Relaxed structures from a DFT study of interstitial F in amorphous In-Zn oxide (In:Zn = 1:1)

They can include metastable forms and reference structures, such as a clean host or a free molecule. Learned potentials proposed many of the starting structures, and made any amorphous part.

A periodic cell (FIn36O90Zn36, charge -1), relaxed in r2SCAN:
163
Lattice="12.7836 0 0 0 12.7836 0 0 0 12.7836" pbc="T T T"
O 8.185 5.276 0.198
O 5.348 6.925 0.221
O 2.155 3.738 0.269
In 10.345 5.588 0.359
Zn 8.655 0.757 0.459
Zn 0.981 2.244 0.525
In 7.519 7.264 0.479
In 4.17 12.527 0.547
O 10.71 1.004 0.581
Zn 5.996 2.462 0.586
O 9.689 7.695 0.565
Zn 1.535 10.316 0.737
Zn 5.552 9.747 0.825
O 12.183 6.364 0.887
O 7.923 2.61 1.045
O 2.494 6.645 1.005
O 10.785 10.413 1.127
In 11.636 8.389 1.231
Zn 10.706 2.828 1.326
In 1.059 5.137 1.456
In 8.705 10.454 1.483
O 7.197 9.05 1.593
In 11.915 12.353 1.567
O 12.535 3.416 1.672
O 5.431 4.045 1.663
O 2.796 11.433 1.718
O 4.176 8.809 1.877
O 0.757 0.898 1.998
O 5.536 11.547 2.002
O 8.427 12.476 1.991
O 3.886 1.268 2.107
O 0.644 9.207 2.111
In 7.74 4.441 2.162
O 9.979 4.441 2.228
Zn 5.029 6.946 2.196
O 7.009 6.519 2.588
In 2.3 7.912 2.699
In 3.948 3.236 2.924
O 2.041 3.903 3.133
In 2.341 0.201 3.23
In 4.175 10.414 3.242
In 5.757 0.439 3.305
O 0.872 6.427 3.333
In 0.261 2.49 3.509
Zn 7.172 8.286 3.537
O 11.385 11.747 3.479
O 11.111 8.426 3.552
Zn 12.339 10.05 3.714
O 8.654 10.187 3.734
O 10.96 1.862 3.849
O 3.908 6.718 3.792
In 9.374 12.316 3.785
F 1.225 11.324 3.884
O 5.454 2.349 4.067
O 8.185 4.012 4.168
In 10.268 3.831 4.329
In 11.899 6.747 4.448
O 2.866 9.177 4.435
O 5.702 9.365 4.404
O 4.093 12.26 4.356
O 7.302 12.645 4.582
O 1.45 1.33 4.79
O 12.472 4.152 4.849
Zn 9.708 8.941 4.838
In 1.577 5.183 4.893
Zn 7.027 10.688 4.858
Zn 8.086 5.851 5.12
Zn 6.725 3.221 5.18
Zn 4.458 5.617 5.25
O 10.187 5.855 5.19
O 8.06 7.841 5.344
Zn 4.362 8.227 5.324
O 6.234 5.133 5.474
O 3.213 4.239 5.627
Zn 1.819 10.326 5.559
Zn 11.01 1.159 5.702
O 12.697 9.871 5.736
O 9.784 12.41 5.802
O 0.415 6.648 6.082
Zn 4.131 12.653 6.259
O 10.424 2.92 6.396
Zn 11.252 11.101 6.357
In 7.872 0.08 6.716
O 7.284 2.213 6.734
O 2.377 11.793 6.653
Zn 12.14 3.784 6.837
O 10.14 9.486 6.767
O 7.394 10.739 6.754
In 1.335 0.858 6.88
O 4.761 7.093 6.89
Zn 0.481 8.402 6.932
O 12.104 0.096 6.997
O 8.321 4.975 7.136
Zn 10.017 5.99 7.179
O 5.78 12.756 7.213
In 8.075 8.871 7.313
O 3.493 1.504 7.355
O 0.898 2.879 7.531
In 6.293 5.558 7.516
O 2.329 8.934 7.453
In 2.926 3.619 7.629
Zn 5.588 1.898 7.704
In 8.886 3.019 7.848
O 5.068 3.908 8.023
O 2.334 5.621 8.009
O 11.477 5.12 8.152
O 9.191 0.9 8.261
O 9.183 7.347 8.318
Zn 2.384 10.723 8.258
Zn 6.024 11.128 8.361
In 3.318 7.402 8.478
Zn 11.19 0.661 8.602
Zn 10.633 8.716 8.604
O 12.45 8.07 8.741
In 0.494 6.035 8.877
O 6.736 9.273 8.927
O 1.43 0.583 9.121
O 4.12 11.379 9.053
In 3.519 0.752 9.507
O 6.559 5.958 9.512
O 11.444 2.293 9.607
Zn 0.71 2.473 9.642
O 5.409 1.657 9.694
O 8.885 3.978 9.734
Zn 8.522 6.034 9.73
O 2.912 2.968 9.799
O 7.275 11.944 9.783
O 1.334 10.622 9.878
Zn 9.014 0.06 10.038
In 4.944 3.781 10.105
Zn 6.143 7.75 10.086
O 9.81 9.618 10.136
In 11.035 4.295 10.178
O 4.27 8.237 10.19
O 0.4 4.463 10.306
O 1.805 7.117 10.261
O 10.973 12.477 10.444
In 0.689 8.807 10.608
In 7.604 10.119 10.799
In 3.77 10.334 10.841
Zn 6.517 0.59 10.896
O 10.175 6.13 10.906
In 0.973 12.41 10.978
Zn 2.139 4.242 11.225
O 3.853 5.268 11.228
O 7.693 8.035 11.31
Zn 9.929 8.009 11.318
O 8.374 1.326 11.39
Zn 11.252 1.505 11.498
O 3.111 12.411 11.464
O 0.462 1.565 11.589
O 6.183 3.677 11.73
In 10.83 10.765 11.72
In 8.301 3.434 11.754
O 11.842 8.841 11.845
O 5.589 10.415 11.85
In 3.319 7.252 11.955
O 2.397 9.258 12.086
O 10.46 3.582 12.162
O 8.751 11.123 12.241
O 5.734 0.788 12.613
O 0.106 11.46 12.632
Zn 5.103 5.021 12.758

A periodic cell (FIn36O90Zn36, charge -1), relaxed in HSE06:
163
Lattice="12.7836 0 0 0 12.7836 0 0 0 12.7836" pbc="T T T"
O 8.182 5.285 0.195
O 5.351 6.941 0.212
O 2.146 3.745 0.284
In 10.342 5.595 0.349
Zn 8.679 0.788 0.485
Zn 0.975 2.246 0.538
In 7.525 7.273 0.472
O 10.725 1.019 0.585
Zn 6.025 2.479 0.562
O 9.7 7.688 0.559
In 4.136 12.551 0.569
Zn 1.538 10.312 0.729
Zn 5.568 9.77 0.842
O 12.177 6.357 0.883
O 7.934 2.632 1.043
O 2.487 6.659 0.993
O 10.802 10.394 1.115
In 11.652 8.38 1.21
Zn 10.729 2.851 1.323
In 1.06 5.147 1.454
In 8.737 10.437 1.457
O 5.431 4.053 1.635
O 7.22 9.059 1.576
In 11.903 12.356 1.564
O 12.552 3.429 1.69
O 2.783 11.439 1.727
O 4.173 8.823 1.878
O 0.737 0.896 2.013
O 5.505 11.572 2.012
O 8.477 12.442 1.976
O 3.839 1.26 2.122
O 0.652 9.188 2.098
In 7.763 4.461 2.154
O 9.983 4.459 2.225
Zn 5.038 6.963 2.19
O 7.016 6.534 2.571
In 2.307 7.906 2.696
In 3.949 3.233 2.854
O 2.065 3.901 3.142
In 2.312 0.198 3.242
In 4.159 10.417 3.239
In 5.709 0.432 3.341
O 0.88 6.417 3.318
In 0.267 2.499 3.518
Zn 7.197 8.304 3.529
O 11.363 11.734 3.458
O 11.119 8.413 3.556
Zn 12.335 10.04 3.707
O 8.643 10.157 3.733
O 10.98 1.905 3.848
O 3.918 6.724 3.794
In 9.35 12.255 3.788
F 1.21 11.321 3.889
O 5.45 2.362 4.019
O 8.191 4.031 4.157
In 10.271 3.846 4.325
In 11.913 6.744 4.432
O 2.863 9.183 4.426
O 5.697 9.369 4.385
O 4.064 12.253 4.367
O 7.282 12.632 4.568
O 1.427 1.319 4.798
Zn 9.716 8.926 4.846
O 12.484 4.152 4.854
In 1.572 5.18 4.878
Zn 7.018 10.677 4.873
Zn 8.086 5.848 5.147
Zn 6.724 3.22 5.151
O 10.208 5.854 5.183
Zn 4.452 5.614 5.258
Zn 4.367 8.223 5.302
O 8.063 7.843 5.358
O 6.228 5.122 5.491
Zn 1.815 10.326 5.564
Zn 10.994 1.172 5.684
O 3.181 4.278 5.675
O 12.696 9.867 5.738
O 9.768 12.429 5.783
O 0.43 6.656 6.041
Zn 4.106 12.646 6.278
O 10.419 2.933 6.398
Zn 11.261 11.115 6.36
In 7.861 0.086 6.699
O 7.267 2.213 6.724
O 2.356 11.794 6.674
Zn 12.145 3.787 6.841
O 10.145 9.505 6.77
O 7.412 10.746 6.759
In 1.322 0.859 6.888
O 4.745 7.083 6.886
Zn 0.488 8.386 6.93
O 12.088 0.114 6.997
O 8.318 4.979 7.144
Zn 10.036 5.977 7.175
O 5.776 12.746 7.207
In 8.098 8.882 7.317
O 3.485 1.507 7.365
O 0.899 2.866 7.54
In 6.276 5.539 7.52
O 2.324 8.933 7.472
In 2.909 3.626 7.648
Zn 5.575 1.891 7.711
In 8.871 3.019 7.828
O 5.051 3.906 8.055
O 2.32 5.623 8.065
O 11.498 5.12 8.166
O 9.167 0.907 8.253
O 9.208 7.354 8.294
Zn 2.358 10.721 8.284
Zn 6.038 11.136 8.374
In 3.314 7.4 8.469
Zn 11.166 0.666 8.607
Zn 10.653 8.713 8.597
O 12.467 8.049 8.744
In 0.493 6.034 8.933
O 6.766 9.281 8.924
O 1.437 0.571 9.132
O 4.106 11.363 9.066
In 3.508 0.733 9.498
O 6.589 5.989 9.477
O 11.453 2.287 9.625
O 5.38 1.634 9.701
Zn 0.713 2.462 9.655
O 8.9 3.958 9.719
Zn 8.541 6.024 9.69
O 2.897 2.958 9.809
O 7.266 11.939 9.81
O 1.249 10.634 9.864
Zn 8.992 0.08 10.044
In 4.91 3.739 10.12
Zn 6.156 7.761 10.077
O 9.832 9.604 10.136
In 11.035 4.282 10.179
O 4.269 8.222 10.175
O 0.388 4.46 10.332
O 1.797 7.121 10.298
O 10.941 12.472 10.445
In 0.698 8.814 10.605
In 7.626 10.112 10.797
Zn 6.499 0.584 10.922
O 10.177 6.118 10.897
In 3.818 10.323 10.853
In 0.997 12.399 10.993
Zn 2.14 4.245 11.24
O 3.86 5.26 11.226
O 7.699 8.044 11.315
Zn 9.93 7.999 11.316
O 8.35 1.333 11.408
Zn 11.273 1.473 11.497
O 3.119 12.384 11.471
O 0.479 1.542 11.601
In 8.313 3.44 11.744
O 6.203 3.684 11.695
In 10.843 10.755 11.706
O 11.861 8.845 11.841
O 5.62 10.386 11.846
In 3.318 7.25 11.947
O 2.419 9.275 12.06
O 10.451 3.6 12.164
O 8.778 11.092 12.228
O 5.681 0.809 12.62
O 0.1 11.47 12.637
Zn 5.15 5.043 12.727
